Relaxed structures: amorphous Ni80N14Ti6

A learned potential made each cell by melting and quenching, and DFT then relaxed it at 0 K.

A cell of the glass, with its volume free (14 N, 80 Ni and 6 Ti atoms), relaxed in r2SCAN:
100
Lattice="10.1878 0 0 0 10.1878 0 0 0 10.1878" pbc="T T T"
Ni 1.173 4.767 0.135
Ni 8.707 0.144 0.15
Ni 3.944 1.007 0.247
Ni 6.859 3.828 0.238
Ni 5.841 7.376 0.374
Ti 9.354 2.793 0.47
N 4.101 8.078 0.657
Ni 6.426 1.174 0.802
Ni 0.635 0.67 0.907
Ti 2.37 8.99 1.001
N 9.744 4.582 1.119
Ni 9.997 8.487 1.245
N 7.622 2.451 1.317
Ni 2.041 2.585 1.257
Ni 4.801 3.125 1.288
N 2.467 0.762 1.353
Ni 7.485 8.923 1.415
Ni 3.089 4.763 1.588
Ni 5.095 9.381 1.648
Ti 8.374 5.999 1.695
Ni 1.313 6.614 1.738
Ni 5.808 5.274 1.977
Ni 3.992 6.974 2.197
Ni 8.361 1.056 2.443
N 9.799 7.058 2.453
Ni 0.624 4.309 2.627
Ni 7.118 3.34 2.838
Ni 6.423 7.425 2.828
Ni 5.455 1.334 2.935
Ni 0.381 1.999 2.884
Ni 3.093 0.443 3.126
Ni 0.725 9.846 3.132
Ni 2.477 3.118 3.504
Ni 2.176 8.088 3.45
Ti 8.832 8.392 3.535
N 3.957 2.026 3.643
Ni 6.764 9.677 3.576
Ni 2.502 5.531 3.82
Ti 4.873 3.799 3.868
Ni 7.499 5.631 3.996
N 3.529 7.045 4.049
Ni 4.472 8.686 4.005
Ni 0.03 6.144 4.071
Ni 9.05 3.134 4.213
Ni 5.056 6.109 4.386
Ni 9.451 0.711 4.583
Ni 7.24 1.519 4.697
N 0.97 10.136 5.012
Ni 5.282 0.321 5.244
Ni 1.364 1.73 5.178
Ni 0.965 4.051 5.163
Ni 6.47 7.922 5.175
Ni 6.911 3.783 5.314
Ni 0.608 8.339 5.262
Ni 3.748 2.104 5.497
Ni 8.705 7.155 5.621
Ni 2.719 9.794 5.691
Ni 8.976 4.783 5.841
Ni 2.975 7.05 5.797
Ni 8.117 9.528 5.798
N 5 3.609 5.887
Ni 3.305 4.497 6.008
Ni 6.792 5.82 6.44
Ni 0.798 6.163 6.479
Ti 8.864 2.083 6.652
Ni 4.662 8.675 6.694
Ni 0.447 0.116 6.814
Ni 6.037 2.278 6.791
N 5.744 7.234 6.791
N 1.633 4.42 6.855
Ni 6.485 0.111 7.254
Ni 2.14 2.626 7.419
Ni 9.85 8.105 7.444
Ni 4.228 0.827 7.515
N 3.225 9.431 7.55
Ni 5.207 4.395 7.617
Ni 7.181 7.997 7.594
Ni 8.838 6.124 7.756
Ni 7.624 3.962 7.904
Ni 0.13 4.066 7.898
Ni 2.114 8.013 7.888
Ni 4.549 6.629 8.041
Ni 8.616 9.934 8.081
Ni 2.417 5.418 8.197
N 9.032 2.822 8.567
Ni 2.212 0.377 8.677
Ni 0.135 1.465 8.77
Ni 7.489 1.703 8.838
N 3.415 1.899 8.784
Ni 6.811 5.931 9.04
Ni 5.248 2.488 9.079
Ni 4.143 8.889 9.155
Ni 0.385 9.251 9.303
Ni 0.573 6.865 9.37
Ni 6.534 9.525 9.444
Ni 3.087 3.512 9.552
Ni 8.426 7.787 9.644
Ni 8.948 5.167 9.741
Ni 4.812 5.061 9.98
Ni 3.01 6.653 10.103

A cell of the glass, with its volume free (14 N, 80 Ni and 6 Ti atoms), relaxed in r2SCAN:
100
Lattice="10.1992 0 0 0 10.1992 0 0 0 10.1992" pbc="T T T"
Ni 0.073 0.709 0.111
Ni 6.733 5.584 0.15
Ni 4.911 0.969 0.253
Ni 1.922 8.935 0.306
N 3.472 10.015 0.361
Ni 7.32 1.652 0.598
Ni 1.004 4.574 0.643
Ni 2.897 6.601 0.597
Ni 9.862 8.563 0.603
Ni 6.307 9.382 0.612
Ni 9.313 2.967 0.698
Ni 2.863 2.996 0.949
Ni 5.299 7.144 0.917
Ni 8.82 5.262 1.123
Ni 4.538 4.903 1.234
Ni 7.84 7.616 1.468
Ni 0.579 6.657 1.712
Ni 4.065 8.852 1.661
Ni 8.456 10.096 1.703
Ni 6.942 3.748 1.754
Ni 3.087 0.742 1.927
Ni 4.888 2.601 2.14
N 1.548 3.556 2.184
Ti 0.763 1.712 2.373
Ni 6.199 0.692 2.529
Ni 2.384 5.195 2.576
Ni 6.556 5.988 2.707
Ni 8.467 2.18 2.787
Ni 4.08 6.756 2.85
Ni 2.084 8.151 2.808
Ni 0.008 4.178 3.034
Ni 6.125 8.423 2.961
N 8.02 8.753 3.036
Ni 9.028 6.218 3.23
Ni 9.881 8.496 3.153
Ni 2.864 3.023 3.531
Ni 4.944 4.54 3.515
N 2.408 1.189 3.571
Ni 7.919 4.309 3.824
N 9.824 1.099 3.919
Ni 4.012 8.911 3.998
Ni 4.272 1.073 4.148
Ni 6.367 2.614 4.202
Ni 0.986 6.454 4.179
Ti 8.1 0.102 4.285
N 6.128 0.733 4.436
N 1.151 8.392 4.422
Ti 1.293 0.186 4.78
Ni 3.201 5.525 4.792
Ti 7.735 7.393 4.766
Ni 5.236 6.938 4.869
Ni 9.531 2.614 5.026
Ni 1.496 3.953 5.188
Ni 9.509 5.136 5.338
Ni 4.239 3.348 5.518
Ni 6.366 4.96 5.545
Ni 5.947 9.344 5.517
Ni 2.526 7.872 5.705
N 4.326 8.398 5.74
Ni 10.022 8.142 5.765
N 8.322 9.067 5.801
N 6.054 3.22 6.008
Ni 5.837 1.407 6.278
N 6.597 6.665 6.27
Ni 3.754 10.088 6.308
N 2.037 0.7 6.526
Ni 1.369 5.913 6.477
Ni 7.769 3.234 6.762
N 9.22 2.046 6.855
Ni 8.238 0.365 7.007
Ti 2.432 2.566 6.952
Ni 0.051 3.627 7.137
Ni 3.577 5.127 7.075
Ni 4.989 7.439 7.224
Ni 7.787 8.077 7.282
Ni 9.478 6.273 7.392
Ni 0.423 1.001 7.514
Ni 5.461 3.71 7.71
Ni 2.079 9.507 7.819
Ni 7.005 5.716 7.861
Ni 5.92 9.701 7.97
Ni 4.313 1.412 8.154
Ni 2.733 7.111 8.202
Ni 9.989 8.685 8.209
Ni 1.677 4.902 8.504
Ni 6.575 1.611 8.614
Ni 8.909 1.984 8.742
N 1.432 8.224 8.886
Ni 3.415 3.538 8.985
Ni 9.524 4.703 9.123
Ni 4.61 5.772 9.138
Ni 6.374 7.68 9.177
Ni 0.992 2.778 9.28
Ni 7.471 3.723 9.292
Ni 4.214 8.766 9.336
Ti 8.111 9.72 9.399
Ni 8.534 6.937 9.475
Ni 2.456 1.042 9.636
Ni 0.687 6.718 9.567
Ni 5.396 3.216 10.084

A cell of the glass, with its volume free (14 N, 80 Ni and 6 Ti atoms), relaxed in r2SCAN:
100
Lattice="10.2119 0 0 0 10.2119 0 0 0 10.2119" pbc="T T T"
Ni 2.604 1.666 0.194
Ni 0.487 5.39 0.179
Ni 2.754 4.209 0.332
Ni 3.815 6.365 0.267
Ni 0.588 0.433 0.516
Ni 7.605 5.655 0.474
Ni 2.683 9.279 0.52
Ni 4.99 8.558 0.581
Ni 7.995 3.423 0.695
Ni 5.303 4.505 0.728
Ni 0.265 2.998 0.761
Ni 8.965 9.274 0.772
Ni 6.708 0 1.095
Ni 7.24 7.851 1.097
Ni 8.591 1.351 1.218
Ni 9.456 7.024 1.272
Ni 1.907 6.86 1.43
Ni 4.436 0.59 1.547
N 1.399 1.772 1.644
Ni 6.194 2.342 1.621
Ni 5.446 6.54 1.914
Ni 0.73 8.68 2.145
Ni 9.337 4.796 2.158
Ni 2.986 2.683 2.395
Ni 1.498 4.803 2.418
Ni 2.144 0.301 2.491
Ni 6.883 4.585 2.476
Ni 3.603 8.249 2.485
Ti 5.918 8.866 3.009
Ti 9.87 0.442 3.06
Ni 0.579 2.613 3.124
Ni 8.506 8.691 3.071
Ni 7.265 0.734 3.236
Ni 8.313 2.896 3.227
Ni 4.769 4.174 3.2
Ni 7.875 6.501 3.164
N 2.973 4.322 3.295
Ni 0.193 6.699 3.352
Ni 5.082 1.803 3.571
Ni 3.152 6.133 3.778
Ni 3.779 10.167 4.005
Ni 5.675 6.214 4.171
Ni 2.156 8.415 4.318
Ni 9.909 4.385 4.583
Ni 2.22 3.471 4.714
Ni 1.705 0.94 4.874
N 5.076 3.106 4.886
Ni 7.399 4.853 4.911
Ni 4.468 8.125 4.926
Ni 0.003 8.564 4.921
N 10.196 0.212 4.989
Ni 6.985 7.955 5.036
N 8.334 3.358 5.144
Ni 5.826 0.062 5.209
Ni 9.392 1.932 5.186
Ni 8.307 10.032 5.169
Ni 6.73 2.359 5.299
N 4.196 6.356 5.341
Ni 1.23 6.255 5.358
Ni 8.973 6.636 5.399
Ni 3.97 1.882 5.753
N 1.092 4.479 5.842
Ti 4.913 4.679 6.137
N 7.004 9.418 6.3
Ni 3.535 9.77 6.438
Ni 0.889 2.811 6.636
Ni 3 7.15 6.622
Ni 0.131 0.32 6.805
Ni 2.535 4.595 6.984
Ni 8.158 3.197 7.079
Ni 8.238 8.379 7.142
Ni 5.596 8.584 7.119
Ni 10.161 5.19 7.208
Ni 7.557 5.686 7.307
N 9.077 6.714 7.273
Ni 0.389 7.809 7.288
Ni 7.64 0.702 7.357
N 3.986 0.993 7.455
Ni 5.579 1.978 7.64
N 5.783 5.242 7.82
N 1.065 1.567 7.989
Ni 3.048 2.404 8.127
N 1.967 7.871 8.172
Ti 1.935 10.066 8.462
Ni 4.185 4.616 8.715
Ni 3.674 8.144 8.712
Ti 9.532 1.873 8.85
Ni 2.115 6.109 8.813
Ni 9.472 9.643 8.802
Ni 1.171 3.723 8.879
Ni 6.62 3.901 8.894
N 5.417 8.632 8.958
Ni 4.526 0.214 9.13
Ni 9.014 4.352 9.083
Ni 8.812 7.02 9.119
Ti 5.967 6.638 9.187
Ni 7.147 9.216 9.228
Ni 7.009 1.57 9.516
Ni 0.808 8.036 9.805
Ni 4.729 2.51 9.982

A cell of the glass, with its volume free (14 N, 80 Ni and 6 Ti atoms), relaxed in r2SCAN:
100
Lattice="10.1715 0 0 0 10.1715 0 0 0 10.1715" pbc="T T T"
Ni 7.866 8.168 0.132
Ni 6.427 10.035 0.142
Ni 4.746 1.928 0.193
Ni 7.296 2.625 0.407
Ni 6.644 5.07 0.396
Ni 4.079 4.273 0.466
Ni 3.339 6.736 0.519
Ni 8.841 0.416 0.849
Ni 8.957 6.056 0.778
Ni 1.918 8.744 0.806
N 4.795 0.116 0.904
Ni 9.706 2.68 0.908
Ni 1.912 3.072 0.935
Ni 0.981 0.705 1.502
Ni 1.128 6.713 1.625
Ni 9.731 8.475 1.709
Ni 5.184 8.582 1.69
Ni 3.296 0.132 1.932
Ni 5.87 3.455 2.038
Ni 8.1 4.286 2.048
Ni 0.319 4.603 1.989
Ni 4.986 5.855 2.015
Ni 7.036 6.934 1.984
Ni 5.806 1.064 2.26
Ni 3.647 2.619 2.339
Ni 2.754 5.004 2.424
Ni 7.485 9.277 2.392
Ni 8.175 1.984 2.698
Ni 3.22 7.458 2.674
Ni 0.661 2.526 3.033
Ni 9.132 6.315 3.093
Ni 1.485 8.973 3.182
Ni 9.604 0.147 3.284
Ni 4.736 4.299 3.83
Ni 5.287 7.369 3.786
Ni 4.646 9.747 3.761
Ni 6.96 5.412 3.863
Ni 2.4 0.977 3.989
N 8.262 9.371 4.116
Ni 9.072 3.889 4.16
Ti 1.188 6.025 4.231
Ni 6.938 0.54 4.304
Ni 4.638 1.867 4.309
Ni 6.794 2.963 4.354
Ni 7.474 7.734 4.372
Ni 2.605 3.584 4.471
Ni 9.751 8.152 4.6
N 1.386 2.287 4.712
Ni 3.531 5.925 4.865
N 1.414 7.99 4.853
Ni 3.275 8.277 4.911
Ni 9.89 1.692 5.083
N 5.948 4.614 5.246
N 0.051 4.852 5.228
Ni 5.699 8.944 5.632
Ni 1.213 9.692 5.63
Ni 8.863 6.065 5.664
Ni 3.669 0.162 5.919
Ni 8.603 9.918 5.852
Ni 5.872 6.339 6.011
Ni 5.761 1.121 6.274
Ti 4.692 3.506 6.301
Ni 2.154 1.984 6.423
Ni 7.991 1.973 6.475
Ni 7.33 4.321 6.526
Ni 1.883 7.207 6.514
Ti 10.076 3.62 6.742
Ni 2.408 4.743 6.659
Ni 7.691 7.956 6.796
N 5.857 7.845 7.05
N 6.352 2.73 7.161
Ni 0.025 0.786 7.282
Ni 4.041 8.026 7.308
Ni 10.083 8.485 7.402
N 8.819 4.881 7.634
N 1.677 3.346 7.678
Ni 0.203 5.948 7.834
Ni 2.198 9.854 7.786
N 2.131 6.063 8.022
Ni 4.104 0.987 8.059
Ni 5.878 9.339 8.07
Ni 6.395 1.508 8.529
Ni 3.991 5.721 8.459
Ti 7.664 6.193 8.501
N 8.627 7.978 8.518
Ni 8.323 9.842 8.508
Ni 8.818 2.09 8.739
Ni 3.278 3.153 8.701
Ni 5.697 3.809 8.7
N 5.806 5.65 8.945
Ni 2.146 7.738 8.852
Ti 0.96 2.144 9.04
Ni 9.289 4.301 9.392
Ni 0.509 9.875 9.483
N 7.721 1.008 9.714
Ni 10.118 7.553 9.677
Ni 4.036 9.164 9.699
Ti 1.613 5.18 9.812
Ni 2.634 0.911 9.94
Ni 5.567 7.216 9.921

A cell of the glass, with its volume free (14 N, 80 Ni and 6 Ti atoms), relaxed in r2SCAN:
100
Lattice="10.1998 0 0 0 10.1998 0 0 0 10.1998" pbc="T T T"
N 6.937 0.565 0.165
Ni 0.177 1.677 0.336
Ni 2.466 6.423 0.301
Ni 0.054 9.492 0.547
Ti 5.14 5.293 0.559
Ni 2.466 2.413 0.654
Ti 8.589 5.582 0.711
Ni 0.665 4.239 0.949
Ni 3.937 0.514 0.998
Ni 0.323 7.12 0.997
Ti 6.104 9.037 0.989
Ni 8.538 2.972 1.105
Ni 8.415 8.104 1.236
Ni 2.304 8.623 1.246
N 4.164 8.768 1.206
Ti 6.404 1.574 1.742
Ni 4.478 2.916 1.831
Ni 2.927 4.644 1.751
N 10.177 2.75 1.914
Ni 6.82 4.22 1.996
Ni 4.063 7.054 1.983
Ni 1.742 0.491 2.073
Ni 6.684 6.727 2.118
N 6.294 10.03 2.712
Ni 9.679 1.175 2.801
Ni 1.701 6.586 2.76
Ni 0.07 8.743 2.807
Ni 1.621 2.771 2.904
Ni 9.426 4.261 2.933
Ni 8.952 6.628 3.106
Ni 5.136 5.277 3.217
N 3.322 5.639 3.227
Ni 4.669 9.072 3.238
Ni 3.735 1.375 3.451
Ni 7.763 2.466 3.47
Ti 7.698 8.946 3.548
N 0.26 5.699 3.587
Ni 2.216 8.883 3.819
Ni 5.56 3.101 3.884
N 9.284 9.975 3.954
Ni 3.355 3.988 4.189
Ni 5.973 0.783 4.335
Ni 7.359 4.764 4.385
Ni 3.672 7.004 4.418
Ni 1.636 0.946 4.522
Ni 6.262 6.919 4.532
N 0.969 2.603 4.735
Ni 1.009 4.423 4.68
Ni 0.684 6.896 4.882
Ni 9.4 2.848 5.031
N 4.964 8.257 4.962
Ni 8.165 0.668 5.394
Ni 8.479 7.342 5.467
Ti 0.003 9.298 5.542
N 2.088 9.645 5.504
Ni 4.016 9.825 5.639
Ni 4.444 2.207 5.729
Ni 6.928 2.649 5.698
Ni 5.256 4.773 5.789
Ni 6.469 8.927 5.783
Ni 9.286 5.172 5.897
Ni 2.533 5.623 6.028
Ni 2.113 2.705 6.16
Ni 2.186 8.052 6.471
Ni 4.656 7.394 6.663
N 9.354 0.356 6.832
Ni 6.036 0.727 6.892
N 4.094 5.615 7.003
Ni 1.801 0.322 7.094
Ni 7.328 4.427 7.056
Ni 7.021 6.893 7.172
Ni 0.137 7.038 7.172
Ni 9.096 2.19 7.271
Ni 8.362 8.984 7.266
N 9.157 4.079 7.405
Ni 0.904 4.45 7.384
Ni 3.597 3.911 7.513
Ni 5.808 2.865 7.809
Ni 3.646 1.563 7.91
Ni 2.915 6.435 8.232
Ni 3.671 9.166 8.156
Ni 5.406 5.51 8.32
Ni 6.052 8.763 8.265
Ni 8.643 5.727 8.38
Ni 10.041 0.208 8.538
Ni 1.337 2.334 8.49
Ni 1.465 8.23 8.971
Ni 9.543 3.652 9.182
Ni 9.35 7.786 9.196
N 3.769 0.364 9.292
Ni 5.507 0.833 9.275
Ni 7.817 1.824 9.344
Ni 0.629 5.858 9.253
Ni 2.396 4.295 9.473
Ni 1.994 0.31 9.648
Ni 7.005 4.129 9.623
Ni 7.979 9.538 9.558
Ni 4.516 3.217 9.723
Ni 6.908 6.939 9.709
Ni 4.463 7.603 9.791

A cell of the glass, with its volume free (14 N, 80 Ni and 6 Ti atoms), relaxed in r2SCAN:
100
Lattice="10.2241 0 0 0 10.2241 0 0 0 10.2241" pbc="T T T"
Ni 3.441 0.588 0.31
Ti 6.694 7.133 0.292
Ni 5.966 1.646 0.43
Ni 1.13 6.984 0.428
Ni 3.344 8.194 0.432
Ni 7.987 4.697 0.568
Ni 5.461 9.482 0.553
N 3.832 4.572 0.699
Ni 7.71 0.003 0.821
Ti 10.102 3.853 1.02
Ni 9.74 1.189 1.136
Ni 1.811 2.186 1.237
Ni 9.675 8.747 1.154
N 2.343 9.582 1.269
Ti 5.615 4.15 1.54
N 1.241 5.296 1.461
Ti 3.08 5.909 1.939
N 6.058 6.111 1.91
Ni 7.93 2.493 2.115
Ni 5.199 7.801 2.174
Ni 4.216 1.844 2.253
N 6.062 2.309 2.257
N 8.987 7.562 2.387
Ni 1.824 8.142 2.369
Ni 3.784 9.652 2.439
Ni 1.103 0.174 2.477
Ni 0.017 6.235 2.543
Ni 7.509 8.613 2.6
Ni 6.116 0.397 2.742
N 2.677 2.743 2.742
Ni 7.747 6.148 2.695
Ni 1.531 4.188 3.038
Ni 8.578 0.416 3.213
Ni 0.037 2.204 3.261
Ni 5.224 5.76 3.548
Ni 3.898 3.753 3.594
Ni 8.946 4.259 3.592
Ni 9.992 8.573 3.583
Ni 3.601 7.724 3.947
Ni 6.283 2.874 4.036
Ni 2.415 1.576 4.093
Ni 5.845 8.571 4.352
Ni 1.4 7.013 4.489
Ni 1.97 9.453 4.544
Ni 4.324 0.085 4.555
N 10.017 3.257 4.721
Ni 3.04 5.492 4.847
Ni 9.399 6.395 4.843
Ni 8.164 8.643 5.033
Ni 9.976 0.281 5.118
Ni 6.894 0.411 5.136
Ni 8.528 2.305 5.117
Ni 7.096 5.548 5.146
Ni 0.79 4.64 5.293
Ni 5.016 4.282 5.556
N 6.771 2.205 5.746
Ni 4.888 6.679 5.666
N 7.948 6.981 5.767
Ni 0.83 2.22 5.882
Ni 4.931 1.881 5.962
Ni 2.915 3.207 5.96
Ni 0.386 8.514 6.054
Ni 2.857 0.636 6.337
Ti 2.903 8.102 6.489
Ni 5.144 9.832 6.736
Ni 7.215 3.741 6.757
N 4.839 8.062 6.841
Ni 1.108 6.348 6.87
Ni 6.721 7.788 6.914
Ni 9.083 7.13 7.149
Ni 8.593 9.659 7.116
Ni 3.21 5.258 7.222
Ni 9.277 1.743 7.385
Ni 5.626 5.377 7.441
Ni 0.812 0.248 7.517
Ni 1.266 3.919 7.646
Ti 6.921 1.489 7.709
Ni 4.485 3.274 7.812
Ni 2.594 1.826 8.337
Ni 8.964 3.79 8.446
Ni 7.617 5.714 8.493
Ni 0.736 8.296 8.476
Ni 2.9 9.591 8.459
Ni 4.819 0.933 8.669
Ni 4.863 8.129 8.726
Ni 2.58 6.928 8.777
N 5.86 6.513 8.889
Ni 6.875 9.569 8.872
Ni 10.102 5.923 9.013
Ni 9.231 0.155 9.217
Ni 6.411 3.611 9.157
Ni 0.487 2.146 9.336
N 0.419 4.074 9.276
Ni 8.734 8.064 9.306
Ni 4.463 5.467 9.467
Ni 8.186 2.191 9.923
Ni 2.115 4.575 10.004
N 8.49 6.334 9.973
Ni 3.97 2.893 10.09
Ni 1.19 10.065 10.122
